Relaxed structures from a DFT study of a neutral Sn atom on Si's site in H-covered 4H-SiC(0001)

They can include metastable forms and reference structures, such as a clean host or a free molecule. Learned potentials proposed many of the starting structures, and made any amorphous part.

A slab (C60H24Si59Sn), relaxed in r2SCAN+rVV10 with the first 36 atoms held:
144
Lattice="10.6518 0 0 -5.3259 9.2247 0 0 0 25" pbc="T T F"
H 3.551 0 6
H 8.877 0 6
H 0.888 1.538 6
H 6.213 1.538 6
H -1.775 3.075 6
H 3.551 3.075 6
H 0.888 4.612 6
H 6.213 4.612 6
H -1.775 6.15 6
H 3.551 6.15 6
H -4.438 7.687 6
H 0.888 7.687 6
C 3.551 0 7.08
C 8.877 0 7.08
C 0.888 1.538 7.08
C 6.213 1.538 7.08
C -1.775 3.075 7.08
C 3.551 3.075 7.08
C 0.888 4.612 7.08
C 6.213 4.612 7.08
C -1.775 6.15 7.08
C 3.551 6.15 7.08
C -4.438 7.687 7.08
C 0.888 7.687 7.08
Si 1.775 0 7.707
Si 7.101 0 7.707
Si -0.888 1.538 7.707
Si 4.438 1.538 7.707
Si 1.775 3.075 7.707
Si 7.101 3.075 7.707
Si -0.888 4.612 7.707
Si 4.438 4.612 7.707
Si -3.551 6.15 7.707
Si 1.775 6.15 7.707
Si -0.888 7.687 7.707
Si 4.438 7.687 7.707
C 1.775 0.001 9.596
C 7.101 0 9.594
C -0.887 1.537 9.596
C 4.438 1.538 9.596
C 1.775 3.075 9.596
C 7.103 3.075 9.595
C -0.887 4.613 9.596
C 4.438 4.612 9.596
C -3.551 6.15 9.594
C 1.775 6.149 9.596
C -0.888 7.689 9.595
C 4.437 7.686 9.595
Si 3.55 0.002 10.225
Si 8.876 -0.001 10.223
Si 0.888 1.538 10.227
Si 6.214 1.538 10.223
Si -1.773 3.075 10.225
Si 3.55 3.075 10.227
Si 0.888 4.612 10.227
Si 6.214 4.612 10.223
Si 3.55 6.148 10.225
Si -1.775 6.15 10.223
Si -4.439 7.687 10.223
Si 0.887 7.688 10.223
C 3.549 0.003 12.108
C 0.888 1.538 12.112
C 6.215 1.538 12.104
C -1.772 3.075 12.108
C 3.55 3.075 12.112
C 0.888 4.612 12.112
C 6.215 4.612 12.104
C 3.549 6.147 12.108
C -1.776 6.151 12.104
C 0.887 7.688 12.104
C 6.213 7.686 12.104
C 3.55 9.223 12.104
Si 5.325 0.002 12.738
Si 7.991 1.537 12.738
Si 5.328 3.075 12.74
Si -2.661 4.613 12.738
Si 5.325 6.148 12.738
Si -0.001 6.152 12.74
Si -2.664 7.689 12.738
Si 2.662 7.686 12.738
Si 5.325 9.223 12.74
Si 2.662 1.54 12.751
Si 0.003 3.075 12.751
Si 2.662 4.61 12.751
C 5.324 0.005 14.626
C 2.661 1.542 14.648
C 7.994 1.537 14.626
C 0.005 3.075 14.648
C 5.332 3.075 14.626
C -2.658 4.613 14.626
C 2.661 4.608 14.648
C 5.324 6.145 14.626
C -0.003 6.155 14.626
C -2.666 7.691 14.626
C 2.66 7.683 14.626
C 5.323 9.22 14.626
Si 3.549 0.002 15.259
Si 0.882 1.529 15.275
Si 6.22 1.538 15.251
Si -1.773 3.075 15.259
Si 3.561 3.075 15.275
Si 0.882 4.621 15.275
Si 6.22 4.612 15.251
Si 3.55 6.148 15.259
Si -1.779 6.156 15.251
Si 0.884 7.693 15.251
Si 6.21 7.681 15.251
Si 3.547 9.219 15.251
C 3.548 0.005 17.145
C 0.819 1.419 17.146
C 6.243 1.532 17.133
C -1.77 3.075 17.145
C 3.687 3.075 17.147
C 6.243 4.618 17.133
C 0.819 4.731 17.146
C 3.548 6.145 17.145
C -1.795 6.173 17.133
C 0.878 7.716 17.133
C 6.204 7.658 17.133
C 3.53 9.202 17.133
Si 7.101 0 17.755
Si 4.488 1.521 17.757
Si 9.725 1.503 17.757
Si 7.108 3.075 17.756
Si -0.927 4.647 17.757
Si 4.488 4.629 17.757
Si -3.551 6.15 17.755
Si 1.765 6.201 17.757
Si -0.891 7.694 17.756
Si 4.435 7.681 17.756
Si -3.561 9.174 17.757
Sn 1.775 3.075 18.069
H 7.101 0 19.247
H 7.094 3.075 19.248
H -3.551 6.15 19.247
H -0.884 7.681 19.247
H 4.442 7.693 19.248
H 4.481 1.508 19.251
H 9.718 1.515 19.251
H -0.935 4.635 19.251
H 4.481 4.642 19.252
H 1.779 6.202 19.251
H -3.547 9.173 19.251
H 1.775 3.075 19.773

A slab (C60H24Si59Sn), relaxed in r2SCAN+rVV10 with the first 36 atoms held:
144
Lattice="10.6518 0 0 -5.3259 9.2247 0 0 0 25" pbc="T T F"
H 3.551 0 6
H 8.877 0 6
H 0.888 1.538 6
H 6.213 1.538 6
H -1.775 3.075 6
H 3.551 3.075 6
H 0.888 4.612 6
H 6.213 4.612 6
H -1.775 6.15 6
H 3.551 6.15 6
H -4.438 7.687 6
H 0.888 7.687 6
C 3.551 0 7.08
C 8.877 0 7.08
C 0.888 1.538 7.08
C 6.213 1.538 7.08
C -1.775 3.075 7.08
C 3.551 3.075 7.08
C 0.888 4.612 7.08
C 6.213 4.612 7.08
C -1.775 6.15 7.08
C 3.551 6.15 7.08
C -4.438 7.687 7.08
C 0.888 7.687 7.08
Si 1.775 0 7.707
Si 7.101 0 7.707
Si -0.888 1.538 7.707
Si 4.438 1.538 7.707
Si 1.775 3.075 7.707
Si 7.101 3.075 7.707
Si -0.888 4.612 7.707
Si 4.438 4.612 7.707
Si -3.551 6.15 7.707
Si 1.775 6.15 7.707
Si -0.888 7.687 7.707
Si 4.438 7.687 7.707
C 1.775 0.001 9.599
C 7.099 0 9.593
C -0.887 1.538 9.599
C 4.438 1.537 9.595
C 1.775 3.074 9.599
C 7.099 3.075 9.593
C -0.888 4.612 9.595
C 4.439 4.614 9.593
C -3.549 6.148 9.593
C 1.777 6.151 9.593
C -0.887 7.685 9.593
C 4.438 7.687 9.595
Si 8.873 0 10.222
Si 0.888 1.537 10.237
Si 6.213 1.538 10.225
Si 3.553 3.078 10.222
Si 8.873 3.075 10.222
Si 0.889 4.616 10.222
Si 6.214 4.612 10.223
Si -1.775 6.149 10.225
Si 3.551 6.15 10.225
Si -4.437 7.684 10.222
Si 0.888 7.687 10.223
Si -1.773 9.222 10.222
C 0.888 1.538 12.138
C 6.214 1.537 12.11
C 3.557 3.081 12.101
C 8.868 3.077 12.101
C 0.89 4.621 12.101
C 6.214 4.612 12.106
C 3.55 6.149 12.11
C -1.775 6.15 12.11
C 0.888 7.687 12.106
C 6.216 7.679 12.101
C -1.769 9.219 12.101
C 3.542 9.223 12.101
Si 2.689 1.537 12.734
Si 7.99 1.538 12.744
Si -0.013 3.097 12.734
Si 5.331 3.077 12.745
Si 2.662 4.611 12.744
Si 7.985 4.615 12.745
Si 5.325 6.145 12.745
Si -0.001 6.155 12.745
Si -2.664 7.689 12.744
Si 2.659 7.684 12.745
Si 0.005 9.223 12.745
Si 5.313 9.203 12.734
C 2.83 1.538 14.598
C 7.996 1.538 14.638
C 5.352 3.082 14.637
C -0.084 3.22 14.598
C 2.659 4.606 14.638
C 7.97 4.631 14.637
C 5.319 6.124 14.637
C -0.007 6.176 14.637
C -2.667 7.694 14.638
C 2.644 7.669 14.637
C 5.242 9.08 14.598
C 0.025 9.218 14.637
Si 6.22 1.538 15.265
Si 3.589 3.089 15.269
Si 8.845 3.101 15.269
Si 6.213 4.612 15.264
Si 0.88 4.653 15.269
Si 3.547 6.144 15.265
Si -1.779 6.156 15.265
Si 6.206 7.647 15.269
Si 0.888 7.687 15.264
Si -1.737 9.211 15.269
Si 3.519 9.199 15.269
Sn 0.888 1.538 15.388
C 6.214 4.612 17.147
C 0.888 7.687 17.147
C 3.55 -0.001 17.161
C 8.876 0.001 17.161
C 6.214 1.537 17.153
C -1.776 3.074 17.161
C 3.55 3.076 17.161
C 0.889 4.612 17.161
C 3.55 6.15 17.153
C -1.776 6.15 17.153
C -4.437 7.688 17.161
C 0.888 1.538 17.534
Si 4.44 1.537 17.774
Si 7.095 3.079 17.772
Si -0.888 4.614 17.774
Si 4.444 4.616 17.772
Si 7.101 6.143 17.772
Si 1.775 6.157 17.772
Si -0.882 7.684 17.772
Si 4.437 7.686 17.774
Si 1.769 9.221 17.772
Si 9.699 1.537 17.891
Si 1.808 3.132 17.891
Si -3.518 9.168 17.891
H 4.437 1.537 19.267
H 7.086 3.086 19.263
H -0.887 4.612 19.267
H 4.455 4.62 19.263
H 7.1 6.131 19.263
H 1.774 6.168 19.263
H -0.871 7.679 19.263
H 4.439 7.688 19.267
H 1.76 9.214 19.263
H 9.458 1.538 19.362
H 1.928 3.34 19.362
H -3.398 8.96 19.362

A slab (C60H24Si59Sn), relaxed in r2SCAN+rVV10 with the first 36 atoms held:
144
Lattice="10.6518 0 0 -5.3259 9.2247 0 0 0 25" pbc="T T F"
H 3.551 0 6
H 8.877 0 6
H 0.888 1.538 6
H 6.213 1.538 6
H -1.775 3.075 6
H 3.551 3.075 6
H 0.888 4.612 6
H 6.213 4.612 6
H -1.775 6.15 6
H 3.551 6.15 6
H -4.438 7.687 6
H 0.888 7.687 6
C 3.551 0 7.08
C 8.877 0 7.08
C 0.888 1.538 7.08
C 6.213 1.538 7.08
C -1.775 3.075 7.08
C 3.551 3.075 7.08
C 0.888 4.612 7.08
C 6.213 4.612 7.08
C -1.775 6.15 7.08
C 3.551 6.15 7.08
C -4.438 7.687 7.08
C 0.888 7.687 7.08
Si 1.775 0 7.707
Si 7.101 0 7.707
Si -0.888 1.538 7.707
Si 4.438 1.538 7.707
Si 1.775 3.075 7.707
Si 7.101 3.075 7.707
Si -0.888 4.612 7.707
Si 4.438 4.612 7.707
Si -3.551 6.15 7.707
Si 1.775 6.15 7.707
Si -0.888 7.687 7.707
Si 4.438 7.687 7.707
C 1.776 0.002 9.601
C 4.436 1.538 9.601
C 9.743 1.537 9.581
C 1.776 3.073 9.601
C 7.095 3.076 9.599
C -0.886 4.606 9.599
C 4.449 4.631 9.581
C 1.78 6.146 9.599
C -3.546 6.154 9.599
C -0.877 7.669 9.581
C 4.44 7.693 9.599
C 1.769 9.223 9.599
Si 8.868 0 10.23
Si 0.856 1.538 10.205
Si 6.21 1.537 10.234
Si 3.566 3.103 10.205
Si 8.868 3.075 10.23
Si 0.89 4.609 10.234
Si 6.218 4.62 10.23
Si -1.771 6.142 10.23
Si 3.555 6.158 10.23
Si -4.436 7.691 10.234
Si 0.892 7.68 10.23
Si -1.759 9.198 10.204
C 0.705 1.537 12.056
C 6.202 1.538 12.123
C 8.846 3.08 12.118
C 3.642 3.234 12.056
C 0.893 4.602 12.123
C 6.234 4.636 12.118
C -1.765 6.12 12.118
C 3.562 6.179 12.118
C -4.432 7.698 12.123
C 0.907 7.664 12.118
C -1.684 9.067 12.056
C 3.52 9.219 12.118
Sn 2.663 1.538 12.78
Si 7.976 1.537 12.757
Si -0.044 3.082 12.754
Si 5.354 3.11 12.754
Si -2.663 4.612 12.756
Si 2.678 4.654 12.754
Si 0.006 6.139 12.757
Si 5.332 6.161 12.757
Si -2.647 7.646 12.754
Si 2.663 7.687 12.756
Si 0.028 9.191 12.754
Si 5.282 9.217 12.754
C 0 0.006 14.655
C 7.984 1.537 14.65
C 0 3.068 14.655
C 5.32 3.079 14.655
C -2.663 4.612 14.652
C 2.668 4.61 14.655
C 0.002 6.146 14.65
C 5.329 6.154 14.65
C -2.657 7.69 14.654
C 2.663 7.688 14.651
C -0.006 9.222 14.655
C 2.663 1.538 14.875
Si 8.873 0.002 15.283
Si 0.866 1.538 15.348
Si 6.209 1.538 15.28
Si 3.561 3.094 15.348
Si 8.873 3.073 15.283
Si 0.89 4.608 15.28
Si 6.214 4.616 15.283
Si -1.772 6.148 15.283
Si 3.554 6.152 15.282
Si -4.436 7.691 15.28
Si 0.887 7.684 15.282
Si -1.765 9.206 15.347
C 8.872 0.002 17.169
C 0.867 1.538 17.23
C 6.211 1.537 17.168
C 3.561 3.093 17.23
C 8.872 3.073 17.169
C 0.889 4.61 17.168
C 6.214 4.617 17.169
C -1.772 6.147 17.169
C 3.554 6.153 17.168
C -4.437 7.689 17.168
C 0.889 7.683 17.168
C -1.765 9.206 17.23
Si 4.447 1.537 17.821
Si 9.74 1.538 17.818
Si 1.771 3.082 17.82
Si 7.097 3.077 17.785
Si -0.888 4.608 17.785
Si 4.45 4.633 17.818
Si 1.779 6.148 17.785
Si -3.546 6.151 17.785
Si -0.875 7.667 17.818
Si 4.438 7.692 17.785
Si -3.555 9.217 17.82
Si 1.772 9.222 17.785
H 4.475 1.537 19.311
H 9.683 1.537 19.308
H 1.757 3.107 19.311
H 7.095 3.077 19.277
H -0.886 4.605 19.276
H 4.478 4.682 19.307
H 1.781 6.145 19.276
H -3.546 6.154 19.277
H -0.846 7.617 19.308
H 4.439 7.694 19.276
H -3.569 9.193 19.31
H 1.769 9.222 19.277
